Relaxed structures: Ni on AlGaAs2(001)

The contact is strained to fit the semiconductor's face, in one or more orientations, and the learned potential PET-MAD chose the terminations. DFT then relaxed each cell, with the semiconductor's middle held.

A periodic cell with two interfaces (Al30As54Ga24Ni123), relaxed in r2SCAN:
231
Lattice="8.0294 0 0 0 12.0441 0 0.1915 4.5217 37.6189" pbc="T T T"
As 2.007 0 0
As 6.022 0 0
As 2.007 4.015 0
As 6.022 4.015 0
As 2.007 8.029 0
As 6.022 8.029 0
Al 2.007 2.007 1.411
Al 6.022 2.007 1.411
Al 2.007 6.022 1.411
Al 6.022 6.022 1.411
Al 2.007 10.037 1.411
Al 6.022 10.037 1.411
As 4.015 2.007 2.822
As 8.029 2.007 2.822
As 4.015 6.022 2.822
As 8.029 6.022 2.822
As 4.015 10.037 2.822
As 8.029 10.037 2.822
Ga 4.015 4.015 4.245
Ga 8.029 4.015 4.245
Ga 4.015 8.029 4.245
Ga 8.029 8.029 4.245
Ga 4.015 12.044 4.245
Ga 8.029 12.044 4.245
As 2.012 12.045 5.636
As 2.003 4.038 5.683
As 6.021 4.004 5.66
As 2.005 8.037 5.696
As 6.019 8.003 5.652
As 6.016 12.034 5.664
Al 2.028 1.994 7.046
Al 6.013 2.007 7.079
Al 1.961 6.035 7.137
Al 5.979 6.003 7.069
Al 6.02 10 7.054
Al 2.043 10.076 7.085
As 8.061 1.928 8.438
As 3.995 1.925 8.49
As 4 5.968 8.543
As 4.045 10.018 8.51
As 8.041 10.107 8.452
As 7.929 6.07 8.566
Ga 7.866 3.942 9.806
Ga 3.869 3.915 9.909
Ga 4.069 7.977 9.949
Ga 7.94 8.164 9.926
Ga 4.626 11.986 9.962
Ga 7.705 12.032 9.995
As 5.935 9.114 11.331
As 6.084 3.23 11.442
As 1.95 7.581 11.413
As 2.379 11.743 11.37
As 1.684 4.079 11.5
Ni 6.161 12.86 11.544
Ni 4.045 3.897 12.241
Ni 0.454 6.03 12.293
Ni 8.086 8.647 12.304
Ni 4.44 10.803 12.296
Ni 0.235 11.527 12.302
Ni 4.145 8.099 12.391
Al 4.001 13.505 12.429
Al 0.284 1.893 12.546
Al 6.074 6.737 13.245
Al 2.155 10.205 13.401
Ni 6.296 4.425 13.451
Ni 2.158 3.041 13.554
Al 2.29 5.472 13.646
Ni 6.058 9.136 13.636
As 6.251 11.606 13.593
Ni 2.131 12.659 13.59
Ni 6.101 2.032 13.652
Ni 2.079 7.857 13.661
Ni 4.102 4.316 14.646
Ni 4.051 6.755 14.615
Ni 8.051 10.351 14.553
Ni 4.029 11.554 14.635
Ni 8.036 3.169 14.683
Ni 8.04 5.57 14.659
Al 7.987 7.972 14.674
Ni 3.953 9.154 14.68
Ni 8.013 12.797 14.696
Ni 3.965 1.933 14.755
Ni 1.824 1.908 15.745
Ni 1.864 4.304 15.741
Ni 5.878 5.539 15.668
Ni 1.829 11.534 15.721
Ni 5.872 3.139 15.757
Ni 1.843 6.723 15.789
Ni 5.835 7.926 15.753
Ni 1.823 9.146 15.764
Ni 5.83 10.333 15.758
Ni 5.837 12.777 15.759
Ni 3.675 3.131 16.832
Ni 7.705 4.345 16.802
Ni 3.704 5.533 16.776
Ni 7.682 6.731 16.826
Ni 3.659 7.945 16.8
Ni 7.674 9.159 16.815
Ni 3.667 10.353 16.811
Ni 7.684 11.545 16.805
Ni 3.656 12.747 16.806
Ni 7.68 13.972 16.811
Ni 1.491 3.116 17.881
Ni 5.516 4.34 17.857
Ni 1.502 5.523 17.872
Ni 5.51 6.735 17.866
Ni 1.486 7.942 17.891
Ni 5.501 9.145 17.881
Ni 1.483 10.351 17.872
Ni 5.501 11.555 17.867
Ni 1.48 12.753 17.867
Ni 5.499 13.969 17.884
Ni 7.349 3.129 18.933
Ni 3.336 4.328 18.941
Ni 3.338 6.734 18.923
Ni 7.341 7.942 18.942
Ni 3.322 9.151 18.942
Ni 7.343 10.359 18.948
Ni 3.324 11.558 18.938
Ni 7.338 12.764 18.94
Ni 3.328 13.96 18.942
Ni 7.35 5.527 18.951
Ni 5.181 3.13 19.999
Ni 1.167 4.325 20.004
Ni 5.177 5.534 20.002
Ni 1.163 6.736 20.003
Ni 5.172 7.944 20
Ni 1.155 9.145 20.007
Ni 5.169 10.351 20.003
Ni 1.158 11.56 20.005
Ni 5.176 12.762 20.002
Ni 1.162 13.958 20.003
Ni 3.005 3.12 21.078
Ni 7.024 4.332 21.073
Ni 3.008 5.533 21.072
Ni 7.012 6.74 21.079
Ni 2.999 7.94 21.067
Ni 7.012 9.149 21.065
Ni 2.992 10.35 21.078
Ni 7.015 11.56 21.077
Ni 3.007 12.758 21.074
Ni 7.018 13.971 21.077
Ni 0.827 3.119 22.13
Ni 4.851 4.329 22.137
Ni 0.829 5.532 22.122
Ni 4.832 6.732 22.127
Ni 0.816 7.952 22.146
Ni 4.831 9.144 22.131
Ni 0.816 10.361 22.128
Ni 4.833 11.563 22.123
Ni 0.836 12.76 22.147
Ni 4.839 13.976 22.133
Ni 6.677 3.136 23.222
Ni 2.662 4.321 23.201
Ni 6.673 5.535 23.221
Ni 2.653 6.737 23.202
Ni 6.641 7.947 23.205
Ni 2.627 9.144 23.213
Ni 6.661 10.355 23.193
Ni 2.657 11.559 23.226
Ni 6.67 12.775 23.197
Ni 2.665 13.956 23.226
Ni 0.449 4.323 24.216
Ni 0.474 6.729 24.227
Ni 4.462 7.907 24.247
Ni 4.474 10.361 24.218
Ni 4.47 12.769 24.225
Ni 4.536 3.126 24.266
Ni 4.55 5.553 24.263
Ni 0.441 9.185 24.26
Ni 0.53 11.543 24.266
Ni 0.518 13.972 24.252
Ni 6.329 11.543 25.324
Ni 2.341 3.08 25.392
Ni 2.334 5.554 25.351
Ni 6.354 6.773 25.357
Ni 2.344 10.325 25.377
Ni 6.356 14.016 25.413
Ni 2.242 7.873 25.495
Ni 6.228 9.195 25.467
Ni 6.455 4.394 25.867
Ni 2.474 12.729 25.856
As 4.135 4.384 26.216
As 4.059 9.014 26.237
As 0.15 12.763 26.219
As 8.09 8.033 26.256
As 0.706 4.36 26.477
As 4.728 12.728 26.503
Ni 0.156 10.377 26.582
Al 2.215 6.522 27.544
Al 6.3 6.118 27.619
Al 5.988 10.571 27.558
Al 2.287 10.997 27.637
Al 2.174 14.335 27.666
Al 6.179 14.821 27.672
As 4.242 6.548 29.022
As 8.171 10.529 29.025
As 0.244 6.474 29.123
As 4.162 10.593 29.202
As 0.158 14.534 29.155
As 4.17 14.62 29.164
Ga 4.185 4.589 30.538
Ga 0.184 8.516 30.481
Ga 4.197 8.516 30.526
Ga 8.177 12.526 30.515
Ga 0.223 4.497 30.575
Ga 4.213 12.614 30.589
As 6.21 4.528 31.95
As 2.182 8.531 31.936
As 6.217 8.54 31.934
As 2.167 12.549 31.949
As 2.213 4.528 31.986
As 6.216 12.547 31.982
Al 2.199 6.529 33.363
Al 6.213 6.529 33.363
Al 2.199 10.544 33.363
Al 6.213 10.544 33.363
Al 2.199 14.558 33.363
Al 6.213 14.558 33.363
As 0.191 6.529 34.775
As 4.206 6.529 34.775
As 0.191 10.544 34.775
As 4.206 10.544 34.775
As 0.191 14.558 34.775
As 4.206 14.558 34.775
Ga 0.191 4.522 36.197
Ga 4.206 4.522 36.197
Ga 0.191 8.536 36.197
Ga 4.206 8.536 36.197
Ga 0.191 12.551 36.197
Ga 4.206 12.551 36.197

A periodic cell with two interfaces (Al20As45Ga20Ni97), relaxed in r2SCAN:
182
Lattice="4.0147 8.0294 0 -8.0294 4.0147 0 -0.6895 5.1666 36.1425" pbc="T T T"
As -6.022 4.015 0
As -2.007 4.015 0
As 2.007 4.015 0
As -2.007 8.029 0
As 2.007 8.029 0
Al -2.007 2.007 1.411
Al -6.022 6.022 1.411
Al -2.007 6.022 1.411
Al 2.007 6.022 1.411
Al -2.007 10.037 1.411
As 0 2.007 2.822
As -4.015 6.022 2.822
As 0 6.022 2.822
As -4.015 10.037 2.822
As 0 10.037 2.822
Ga -4.015 4.015 4.245
Ga 0 4.015 4.245
Ga -4.015 8.029 4.245
Ga 0 8.029 4.245
Ga -4.015 12.044 4.245
As -6.021 8.025 5.638
As -6.035 3.981 5.667
As -2.008 4.049 5.671
As 2.001 8.047 5.67
As -1.993 8.054 5.664
Al -6.027 6.008 7.013
Al 2.017 6.013 7.035
Al -2.03 2.047 7.069
Al -1.956 6.069 7.081
Al -2.041 10.029 7.119
As -4.023 6 8.387
As -0.004 1.983 8.452
As 0.055 5.929 8.495
As -4.051 9.828 8.522
As -0.007 9.92 8.561
Ni -2.03 10.67 9.747
Ga -4.218 11.977 9.79
Ga -3.894 4.101 9.896
Ga 0.577 7.886 9.889
Ni -1.991 2.328 9.967
Ga -4.558 7.787 9.979
Ga -0.062 3.97 10.054
Ni 2.302 8.152 11.58
Ni -6.225 7.675 11.742
Ni -2.445 4.289 11.79
As -1.813 9.528 11.845
Ni -4.322 6.055 11.925
Ni -3.467 11.173 11.919
Ni -0.935 11.688 11.937
Ni -0.512 2.706 12.042
As -6.638 5.331 12.107
Ni -0.054 5.263 12.094
As -2.048 6.55 12.145
Ni -0.126 7.903 12.105
Ni -3.877 8.476 12.113
As -5.779 9.959 12.187
As 1.205 10.073 12.19
Ni -0.462 10.208 13.936
Ni -3.897 4.623 13.991
Ni -4.159 13.428 14.048
Ni -1.977 3.039 14.098
Ni 0.377 3.832 14.059
Ni -1.508 5.394 14.112
Ni -5.755 6.269 14.057
Ni 0.853 6.288 14.115
Ni -3.415 7.039 14.104
Ni -5.284 8.64 14.124
Ni 1.446 8.625 14.062
Ni -2.857 9.488 14.068
Ni -4.747 11.072 14.063
Ni -2.29 11.864 14.08
Ni -1.076 7.808 14.223
Ni -5.312 4.864 16.036
Ni -7.192 6.466 16.046
Ni -1.838 10.473 16.035
Ni 0.562 11.277 16.011
Ni -1.031 4.057 16.091
Ni -2.931 5.658 16.067
Ni -0.545 6.464 16.127
Ni -4.814 7.27 16.095
Ni 1.886 7.271 16.08
Ni -2.456 8.077 16.112
Ni -6.69 8.884 16.086
Ni 0.022 8.883 16.053
Ni -4.286 9.684 16.073
Ni 2.447 9.679 16.057
Ni -3.715 12.088 16.053
Ni -2.461 4.292 18.038
Ni -1.408 9.104 18.03
Ni 1.023 9.913 18.038
Ni -3.275 10.705 18.035
Ni -0.857 11.508 18.012
Ni -5.134 12.325 18.041
Ni -2.72 13.127 18.041
Ni -0.056 5.116 18.091
Ni -4.342 5.897 18.059
Ni -1.962 6.709 18.102
Ni -6.221 7.512 18.068
Ni 0.472 7.525 18.074
Ni -3.837 8.308 18.092
Ni -5.696 9.921 18.088
Ni 3.437 10.718 18.05
Ni 1.493 8.565 20.045
Ni -2.818 9.318 20.031
Ni -0.414 10.123 19.983
Ni -4.678 10.963 20.03
Ni 2.031 10.964 20.027
Ni -2.28 11.75 19.994
Ni 0.121 12.54 19.984
Ni -4.137 13.376 20.019
Ni -1.48 5.332 20.072
Ni -5.745 6.159 20.053
Ni 0.913 6.173 20.082
Ni -3.385 6.936 20.115
Ni -0.956 7.742 20.067
Ni -7.63 7.756 20.052
Ni -5.232 8.54 20.093
Ni 0.562 11.121 21.917
Ni -2.944 5.475 21.99
Ni 0.097 8.737 22.042
Ni -6.649 8.837 22.021
Ni -4.167 9.632 22.027
Ni -1.853 10.383 21.976
Ni -6.055 11.254 22.047
Ni -3.693 12.011 22.005
Ni -1.302 12.791 21.954
Ni -3.16 14.408 22.001
Ni -1.008 3.963 22.102
Ni -0.553 6.393 22.136
Ni -2.344 7.988 22.098
Ni 2.485 9.615 22.056
Ni -4.766 7.176 22.346
As -0.528 10.191 23.878
As -5.2 9.071 23.972
Ni -2.298 11.781 24.042
As -4.104 13.544 24.015
Ni 1.019 6.4 24.097
Ni -2.623 6.551 24.081
Ni -7.091 7.643 24.13
Ni 1.232 11.876 24.063
As -0.601 13.383 24.076
As -0.856 5.115 24.206
Ni -0.75 7.962 24.263
Ni 1.575 9.178 24.342
Ni -2.886 9.277 24.343
Ni -4.688 11.299 24.302
Ni -4.702 7.3 25.251
Al 1.325 7.613 26.095
Al -2.496 7.717 26.145
Al 1.358 10.75 26.163
Al -2.773 10.846 26.16
Al -6.799 7.193 26.358
As -4.629 7.198 27.638
As -0.621 7.233 27.642
As -0.698 11.123 27.558
As -4.741 11.206 27.608
As -4.772 15.172 27.715
Ga -0.668 13.138 28.977
Ga -0.709 5.208 29.054
Ga -4.741 9.224 29.054
Ga -0.686 9.205 29.095
Ga -4.667 13.152 29.111
As -6.734 9.182 30.48
As -2.718 9.186 30.481
As 1.331 9.18 30.499
As -2.644 13.191 30.472
As 1.301 13.196 30.463
Al -2.697 7.174 31.887
Al -6.711 11.189 31.887
Al -2.697 11.189 31.887
Al 1.318 11.189 31.887
Al -2.697 15.203 31.887
As -4.704 7.174 33.298
As -0.689 7.174 33.298
As -4.704 11.189 33.298
As -0.689 11.189 33.298
As -4.704 15.203 33.298
Ga -0.689 5.167 34.72
Ga -4.704 9.181 34.72
Ga -0.689 9.181 34.72
Ga -4.704 13.196 34.72
Ga -0.689 13.196 34.72

A periodic cell with two interfaces (Al20As45Ga21Ni96), relaxed in r2SCAN:
182
Lattice="4.0147 8.0294 0 -8.0294 4.0147 0 2.7395 1.6396 36.1611" pbc="T T T"
As -6.022 4.015 0
As -2.007 4.015 0
As 2.007 4.015 0
As -2.007 8.029 0
As 2.007 8.029 0
Al -2.007 2.007 1.411
Al -6.022 6.022 1.411
Al -2.007 6.022 1.411
Al 2.007 6.022 1.411
Al -2.007 10.037 1.411
As 0 2.007 2.822
As -4.015 6.022 2.822
As 0 6.022 2.822
As -4.015 10.037 2.822
As 0 10.037 2.822
Ga -4.015 4.015 4.245
Ga 0 4.015 4.245
Ga -4.015 8.029 4.245
Ga 0 8.029 4.245
Ga 4.015 8.029 4.245
As 2.017 4.004 5.641
As -6.023 4.025 5.659
As -2.007 3.961 5.661
As 2.014 8.041 5.67
As -2.019 8.052 5.673
Al -2.074 5.991 7.003
Al 2.093 6.007 7.03
Al -1.953 1.98 7.149
Al -6.033 6.033 7.074
Al -2.014 10.075 7.101
As -0.007 5.952 8.255
As -4.016 6.037 8.47
As -0.009 10.143 8.528
As 0.066 1.776 8.595
As -4.007 10.084 8.589
Ga -0.014 3.917 9.684
Ga -3.776 7.991 9.943
Ga -4.455 4.125 9.975
Ga 2.168 7.498 10.138
Ni 4.388 7.977 10.13
Ga -0.55 8.422 10.189
Ni 0.325 6.156 10.525
Ni -2.349 8.377 11.787
As -2.951 10.552 11.839
Ni -0.139 4.17 11.991
Ni -5.559 4.265 11.985
As -2.406 3.235 12.141
Ni -3.423 5.386 12.076
Ni -4.668 7.512 12.098
Ni -0.427 10.004 12.105
As 1.371 2.289 12.154
As 1.982 5.506 12.213
Ni 0.857 7.889 12.152
Ga 3.076 8.836 12.153
As -1.268 6.376 12.259
Ni -4.136 9.224 13.744
Ni -0.493 2.618 13.827
Ni 4.771 8.508 13.845
Ni -3.943 3.65 13.895
Ni 1.657 3.902 13.914
Ni -1.753 4.785 13.905
Ni -5.104 5.781 13.911
Ni 0.404 6.057 13.895
Ni -2.993 7.021 13.882
Ni 2.564 7.268 13.89
Ni -0.84 8.254 13.884
Ni 1.329 9.5 13.854
Ni -2.014 10.416 13.924
Ni 1.195 2.202 15.603
Ni -2.202 3.123 15.603
Ni -0.049 4.358 15.598
Ni -3.431 5.306 15.609
Ni 2.142 5.602 15.603
Ni -1.287 6.544 15.6
Ni -4.657 7.486 15.588
Ni 0.87 7.774 15.582
Ni -2.518 8.702 15.585
Ni 3.046 8.997 15.563
Ni -0.341 9.942 15.603
Ni -3.746 10.851 15.584
Ni -1.584 12.107 15.618
Ni -0.506 2.666 17.289
Ni -3.892 3.605 17.304
Ni 1.66 3.903 17.29
Ni -1.74 4.844 17.305
Ni -5.133 5.772 17.301
Ni 0.423 6.072 17.286
Ni -2.98 7.008 17.306
Ni 2.583 7.306 17.291
Ni -0.811 8.246 17.294
Ni 4.737 8.535 17.295
Ni -4.206 9.163 17.3
Ni 1.36 9.455 17.295
Ni -2.049 10.402 17.292
Ni 1.183 2.209 19.015
Ni -2.2 3.131 19.012
Ni -0.036 4.367 19
Ni -3.433 5.306 19.029
Ni 2.12 5.604 19.013
Ni -1.272 6.544 19.013
Ni 4.283 6.847 19.012
Ni -4.679 7.471 19.029
Ni 0.887 7.769 19.013
Ni -2.504 8.711 19.012
Ni 3.055 8.993 19.015
Ni -0.348 9.94 19.006
Ni -1.582 12.093 19.021
Ni -0.506 2.657 20.733
Ni 1.627 3.897 20.73
Ni -1.715 4.833 20.705
Ni -5.171 5.76 20.708
Ni 0.424 6.079 20.711
Ni -2.97 7.04 20.707
Ni 2.585 7.296 20.735
Ni -0.793 8.258 20.713
Ni 4.739 8.521 20.741
Ni -4.209 9.177 20.718
Ni 1.365 9.46 20.714
Ni -2.055 10.403 20.731
Ni 0.131 11.613 20.722
Ni -3.444 5.345 22.34
Ni -0.058 4.375 22.442
Ni 2.085 5.614 22.411
Ni -1.235 6.618 22.39
Ni -4.718 7.479 22.411
Ni 3.007 8.977 22.436
Ni -0.269 9.898 22.425
Ni 1.128 2.114 22.509
Ni -2.156 3.102 22.45
Ni 4.313 6.829 22.513
Ni 0.908 7.771 22.484
Ni -2.521 8.739 22.466
Ni -1.579 12.088 22.456
As -1.795 5.109 23.984
As -5.05 5.794 24.089
Ni 0.222 11.694 24.114
Ni 1.504 3.751 24.177
As 3.455 5.098 24.24
Ni -3.039 7.099 24.192
Ni 2.629 7.319 24.238
Ni -0.787 8.231 24.212
As -1.768 10.384 24.162
Ni 0.557 6.002 24.275
Ni 1.355 9.484 24.412
As 3.841 9.447 24.521
Ni -1.093 3.387 25.222
Ni -1.246 6.348 25.852
Al 4.681 7.539 25.975
Al 0.821 7.714 26.031
Al 0.727 4.55 26.271
Al 0.735 10.958 26.275
Al -3.272 7.644 26.395
As -1.322 11.677 27.514
As -1.287 3.651 27.646
As 2.768 7.603 27.599
As 2.666 3.729 27.656
As -1.198 7.736 27.76
Ga -5.321 5.652 29.002
Ga 2.802 9.625 29.025
Ga -1.316 5.677 29.105
Ga 2.758 5.681 29.12
Ga -1.292 9.816 29.116
As -3.337 5.657 30.482
As 0.724 5.652 30.502
As -3.279 9.674 30.527
As 0.765 9.678 30.468
As 4.764 9.659 30.487
Al 0.732 3.647 31.906
Al -3.282 7.662 31.906
Al 0.732 7.662 31.906
Al 4.747 7.662 31.906
Al 0.732 11.676 31.906
As -1.275 3.647 33.317
As 2.74 3.647 33.317
As -1.275 7.662 33.317
As 2.74 7.662 33.317
As -1.275 11.676 33.317
Ga -5.29 5.654 34.739
Ga -1.275 5.654 34.739
Ga 2.74 5.654 34.739
Ga -1.275 9.669 34.739
Ga 2.74 9.669 34.739

A periodic cell with two interfaces (Al12As26Ga12Ni59), relaxed in r2SCAN:
109
Lattice="4.0147 4.0147 0 -8.0294 4.0147 0 1.5246 -0.4501 35.5785" pbc="T T T"
As -6.022 4.015 0
As -2.007 4.015 0
As 2.007 4.015 0
Al -2.007 2.007 1.411
Al 2.007 2.007 1.411
Al -2.007 6.022 1.411
As 0 2.007 2.822
As -4.015 6.022 2.822
As 0 6.022 2.822
Ga -4.015 4.015 4.245
Ga 0 4.015 4.245
Ga 4.015 4.015 4.245
As -6.025 4.07 5.646
As -2.005 3.983 5.678
As 2.004 4.005 5.673
Al -1.96 6.062 6.978
Al -2.036 1.961 7.126
Al 1.963 2.026 7.123
As -3.946 5.959 8.387
As -0.061 6.051 8.508
As -0.039 1.997 8.559
Ga -3.579 4.041 9.919
Ga 4.092 3.675 10.035
Ga -0.578 4.09 9.951
Ni -0.021 1.788 10.966
As -2.388 1.563 11.336
As -5.68 5.628 11.287
Ni -2.1 3.844 11.828
Ni 2.764 3.752 12.111
Ni -4.493 3.855 12.099
Ni -6.922 3.825 12.191
Ni 0.317 3.877 12.173
As -1.828 5.934 12.931
Ni -3.514 2.015 13.302
Ni -1.048 1.997 13.271
Ni 1.328 2.003 13.324
Ni -4.205 5.97 13.281
Ni -5.572 4.113 14.312
Ni -3.161 4.111 14.29
Ni -0.798 4.162 14.313
Ni 1.623 4.154 14.343
Ni 0.01 0.141 14.354
Ni -2.898 6.297 15.346
Ni -2.122 2.297 15.413
Ni 0.269 2.305 15.441
Ni 2.694 2.297 15.398
Ni -0.507 6.3 15.457
Ni -4.266 4.447 16.442
Ni 1.343 0.439 16.456
Ni -1.865 4.454 16.478
Ni 0.538 4.453 16.489
Ni 2.943 4.46 16.491
Ni 1.599 2.604 17.548
Ni -4.017 6.607 17.506
Ni -1.624 6.614 17.542
Ni -3.227 2.605 17.558
Ni -0.823 2.6 17.569
Ni 0.231 0.745 18.619
Ni -5.388 4.751 18.588
Ni -2.983 4.761 18.605
Ni -0.575 4.762 18.643
Ni 1.829 4.762 18.636
Ni 2.91 2.904 19.649
Ni -4.349 2.907 19.706
Ni -1.935 2.907 19.693
Ni 0.485 2.903 19.695
Ni -2.72 6.911 19.658
Ni 1.539 1.026 20.745
Ni -4.096 5.065 20.736
Ni -0.873 1.075 20.778
Ni -1.691 5.07 20.783
Ni 0.708 5.092 20.811
Ni -3.041 3.231 21.806
Ni 1.823 3.219 21.757
Ni 4.234 3.217 21.768
Ni -5.422 3.157 21.874
Ni -0.616 3.252 21.864
Ni 0.437 1.346 22.925
Ni -5.205 5.346 22.853
Ni -2.838 5.416 22.947
Ni -1.959 1.432 22.971
Ni -0.444 5.299 23.254
Ni 3.228 3.47 23.915
As 0.963 3.587 23.883
Ni -6.463 3.488 24.037
As -1.903 3.511 24.033
Ni -4.141 3.575 23.973
Ni 1.706 1.719 24.959
Al -3.98 5.657 25.222
Al -0.59 1.223 25.42
Al -0.521 5.986 25.613
As -2.485 1.543 27
As 1.47 1.547 27.147
As -2.43 5.575 27.102
Ga -2.451 3.524 28.47
Ga -6.511 3.551 28.517
Ga 1.496 3.593 28.478
As -4.475 3.562 29.903
As -0.483 3.566 29.927
As 3.512 3.564 29.914
Al -0.483 1.557 31.323
Al -4.497 5.572 31.323
Al -0.483 5.572 31.323
As -2.49 1.557 32.734
As 1.525 1.557 32.734
As -2.49 5.572 32.734
Ga -6.505 3.565 34.156
Ga -2.49 3.565 34.156
Ga 1.525 3.565 34.156
